Relaxed structures from a DFT study of SiHMe3 adsorbed on β-Si3N4(0001) with 6.0 F and 6.0 NH per nm²

They can include metastable forms and reference structures, such as a clean host or a free molecule. Learned potentials proposed many of the starting structures, and made any amorphous part.

A slab (C3F9H37N60Si46), relaxed in r2SCAN+rVV10 with the first 60 atoms held:
155
Lattice="13.1581 0 0 -6.5791 11.3953 0 0 0 29" pbc="T T F"
H 10.907 0.976 5
H 6.859 1.361 5
H 1.971 1.461 5
H 4.328 4.775 5
H 0.28 5.159 5
H 8.55 5.26 5
H -2.251 8.573 5
H 6.859 8.957 5
H 1.971 9.058 5
H 4.546 1.866 5.36
H -0.657 2.727 5.36
H 9.268 3.005 5.359
H -2.033 5.664 5.36
H 5.922 6.525 5.36
H 2.689 6.803 5.359
H 4.546 9.463 5.36
H -0.657 10.323 5.36
H -3.89 10.602 5.359
N 8.772 0 6.197
Si 10.487 0.212 6.197
Si 7.731 1.379 6.197
Si 1.52 2.207 6.197
N -0.203 2.392 6.197
N 4.609 2.426 6.197
N 8.752 2.779 6.197
N 2.193 3.798 6.197
Si 3.908 4.011 6.197
Si 1.152 5.177 6.197
Si 8.099 6.006 6.197
N -1.97 6.225 6.197
N 6.376 6.191 6.197
N 2.173 6.577 6.197
N -4.386 7.597 6.197
Si -2.672 7.809 6.197
Si 7.731 8.975 6.197
Si 1.52 9.804 6.197
N -0.203 9.989 6.197
N 4.609 10.023 6.197
N -4.406 10.375 6.197
N 4.386 0 7.649
N 10.985 1.02 7.649
N 1.97 1.372 7.649
N 6.782 1.406 7.649
Si 5.059 1.591 7.649
Si -1.152 2.42 7.649
Si 9.251 3.586 7.649
N -2.193 3.799 7.649
N 4.406 4.818 7.649
N 0.203 5.205 7.649
N 8.549 5.171 7.649
Si -1.52 5.389 7.649
Si 5.427 6.218 7.649
Si 2.672 7.384 7.649
N 4.386 7.597 7.649
N -2.173 8.617 7.649
N 1.97 8.969 7.649
N 6.782 9.003 7.649
Si 5.059 9.188 7.649
Si -1.152 10.017 7.649
Si -3.908 11.183 7.649
N 8.771 -0.001 9.105
Si 10.488 0.201 9.092
Si 7.738 1.385 9.093
Si 1.51 2.21 9.093
N -0.218 2.386 9.103
N 4.622 2.417 9.103
N 8.755 2.794 9.103
N 2.194 3.798 9.105
Si 3.911 4 9.094
Si 1.161 5.184 9.092
Si 8.088 6.011 9.092
N -1.958 6.215 9.103
N 6.36 6.186 9.105
N 2.177 6.593 9.105
N -4.386 7.598 9.105
Si -2.669 7.8 9.093
Si 7.738 8.984 9.094
Si 1.509 9.807 9.094
N -0.218 9.982 9.103
N 4.621 10.012 9.105
N -4.404 10.392 9.103
N 10.949 1.027 10.536
N 1.989 1.396 10.539
N 6.793 1.377 10.539
N 4.374 4.822 10.54
N 0.215 5.17 10.536
N 8.573 5.199 10.536
N -2.204 8.622 10.539
N 1.989 8.995 10.54
N 6.795 8.974 10.54
Si 5.075 1.588 10.57
Si -1.166 2.406 10.566
Si 9.245 3.605 10.566
Si -1.501 5.385 10.566
Si 5.416 6.203 10.572
Si 2.664 7.402 10.572
Si 5.078 9.186 10.572
Si -1.162 10.004 10.569
Si -3.913 11.198 10.569
N 4.386 0 10.658
N -2.193 3.799 10.664
N 4.386 7.597 10.674
N -0.148 2.36 11.941
N 4.603 2.489 11.947
N 8.697 2.747 11.941
N 6.439 6.152 11.947
N -1.97 6.288 11.941
N 2.109 6.542 11.947
N -0.146 9.963 11.947
N 4.61 10.097 11.947
N -4.457 10.339 11.947
Si 10.463 0.23 11.982
Si 7.732 1.358 11.98
Si 1.536 2.219 11.98
Si 3.886 4.02 11.985
Si 1.148 5.148 11.982
Si 8.125 6.018 11.982
Si -2.69 7.819 11.98
Si 7.733 8.952 11.984
Si 1.539 9.818 11.985
N 8.771 0.002 12.137
N 2.192 3.796 12.137
N -4.383 7.597 12.137
H 4.566 1.93 12.794
H -0.616 2.596 12.808
H 9.134 3.034 12.808
H -1.94 5.766 12.808
H 5.973 6.395 12.812
H 2.551 6.824 12.812
H 4.633 9.572 12.812
H -0.613 10.274 12.794
H -3.954 10.587 12.794
F 10.925 1.071 13.256
F 2.006 1.404 13.267
F 6.792 1.359 13.268
F 4.345 4.864 13.258
F 0.189 5.128 13.256
F 8.623 5.197 13.256
F -2.219 8.632 13.268
F 6.773 8.928 13.258
F 2.04 8.999 13.258
H 4.388 0 13.605
Si 4.386 0.001 15.103
H 3.509 2.313 15.31
H 5.279 2.312 15.285
H -3.756 9.479 15.313
H -0.637 9.468 15.286
H -4.64 11.013 15.284
H 0.248 11.002 15.316
C 4.398 1.784 15.659
C -3.744 10.515 15.659
C -0.655 10.494 15.661
H 4.413 1.849 16.75
H -0.609 10.447 16.752
H -3.808 10.499 16.75

A slab (C3F9H37N60Si46), relaxed in r2SCAN+rVV10 with the first 60 atoms held:
155
Lattice="13.1581 0 0 -6.5791 11.3953 0 0 0 29" pbc="T T F"
H 10.907 0.976 5
H 6.859 1.361 5
H 1.971 1.461 5
H 4.328 4.775 5
H 0.28 5.159 5
H 8.55 5.26 5
H -2.251 8.573 5
H 6.859 8.957 5
H 1.971 9.058 5
H 4.546 1.866 5.36
H -0.657 2.727 5.36
H 9.268 3.005 5.359
H -2.033 5.664 5.36
H 5.922 6.525 5.36
H 2.689 6.803 5.359
H 4.546 9.463 5.36
H -0.657 10.323 5.36
H -3.89 10.602 5.359
N 8.772 0 6.197
Si 10.487 0.212 6.197
Si 7.731 1.379 6.197
Si 1.52 2.207 6.197
N -0.203 2.392 6.197
N 4.609 2.426 6.197
N 8.752 2.779 6.197
N 2.193 3.798 6.197
Si 3.908 4.011 6.197
Si 1.152 5.177 6.197
Si 8.099 6.006 6.197
N -1.97 6.225 6.197
N 6.376 6.191 6.197
N 2.173 6.577 6.197
N -4.386 7.597 6.197
Si -2.672 7.809 6.197
Si 7.731 8.975 6.197
Si 1.52 9.804 6.197
N -0.203 9.989 6.197
N 4.609 10.023 6.197
N -4.406 10.375 6.197
N 4.386 0 7.649
N 10.985 1.02 7.649
N 1.97 1.372 7.649
N 6.782 1.406 7.649
Si 5.059 1.591 7.649
Si -1.152 2.42 7.649
Si 9.251 3.586 7.649
N -2.193 3.799 7.649
N 4.406 4.818 7.649
N 0.203 5.205 7.649
N 8.549 5.171 7.649
Si -1.52 5.389 7.649
Si 5.427 6.218 7.649
Si 2.672 7.384 7.649
N 4.386 7.597 7.649
N -2.173 8.617 7.649
N 1.97 8.969 7.649
N 6.782 9.003 7.649
Si 5.059 9.188 7.649
Si -1.152 10.017 7.649
Si -3.908 11.183 7.649
N 8.771 0 9.104
Si 10.488 0.201 9.092
Si 7.738 1.385 9.092
Si 1.51 2.211 9.092
N -0.218 2.387 9.103
N 4.622 2.416 9.104
N 8.755 2.794 9.103
N 2.194 3.798 9.104
Si 3.91 3.999 9.093
Si 1.16 5.184 9.092
Si 8.088 6.01 9.092
N -1.958 6.215 9.103
N 6.36 6.186 9.105
N 2.177 6.593 9.105
N -4.386 7.598 9.104
Si -2.669 7.799 9.092
Si 7.739 8.984 9.093
Si 1.508 9.807 9.093
N -0.219 9.983 9.104
N 4.621 10.012 9.105
N -4.403 10.392 9.104
N 10.95 1.027 10.536
N 1.991 1.397 10.537
N 6.793 1.376 10.537
N 4.374 4.822 10.54
N 0.215 5.171 10.536
N 8.573 5.197 10.536
N -2.205 8.623 10.537
N 1.988 8.995 10.54
N 6.795 8.974 10.54
Si 5.076 1.588 10.571
Si -1.164 2.406 10.568
Si 9.245 3.604 10.568
Si -1.502 5.386 10.568
Si 5.416 6.203 10.572
Si 2.664 7.402 10.572
Si 5.078 9.186 10.572
Si -1.163 10.004 10.571
Si -3.913 11.199 10.571
N 4.386 0 10.666
N -2.193 3.799 10.667
N 4.386 7.597 10.675
N -0.146 2.358 11.942
N 4.605 2.489 11.95
N 8.694 2.746 11.942
N 6.438 6.151 11.947
N -1.969 6.292 11.943
N 2.108 6.542 11.947
N 4.612 10.097 11.947
N -4.458 10.341 11.95
Si 10.464 0.23 11.981
Si 7.73 1.356 11.979
Si 1.54 2.218 11.979
Si 3.886 4.021 11.983
Si 1.148 5.149 11.981
Si 8.125 6.017 11.981
Si -2.691 7.821 11.979
Si 7.734 8.952 11.983
Si 1.539 9.819 11.983
N -0.147 9.961 11.95
N 8.771 0.002 12.134
N 2.192 3.797 12.133
N -4.385 7.596 12.133
H 4.586 1.937 12.801
H -0.613 2.594 12.809
H 9.131 3.032 12.809
H -1.941 5.769 12.809
H 5.973 6.393 12.812
H 2.55 6.825 12.812
H 4.635 9.572 12.812
H -0.616 10.254 12.801
H -3.97 10.6 12.801
F 10.924 1.071 13.255
F 6.783 1.344 13.259
F 2.024 1.404 13.259
F 4.344 4.864 13.258
F 0.189 5.127 13.255
F 8.623 5.197 13.255
F -2.228 8.648 13.259
F 6.774 8.927 13.258
F 2.04 8.999 13.258
H 4.389 0.003 14.044
Si 4.389 0 15.549
H 5.234 2.341 15.688
H -0.583 9.493 15.688
H -4.638 10.949 15.689
H 6.544 1.181 15.882
H 2.283 1.27 15.878
H -2.242 8.937 15.879
C 2.636 0.27 16.134
C 5.502 1.381 16.135
C -1.549 9.74 16.133
H 2.578 0.159 17.22
H 5.431 1.49 17.221
H -1.422 9.748 17.219
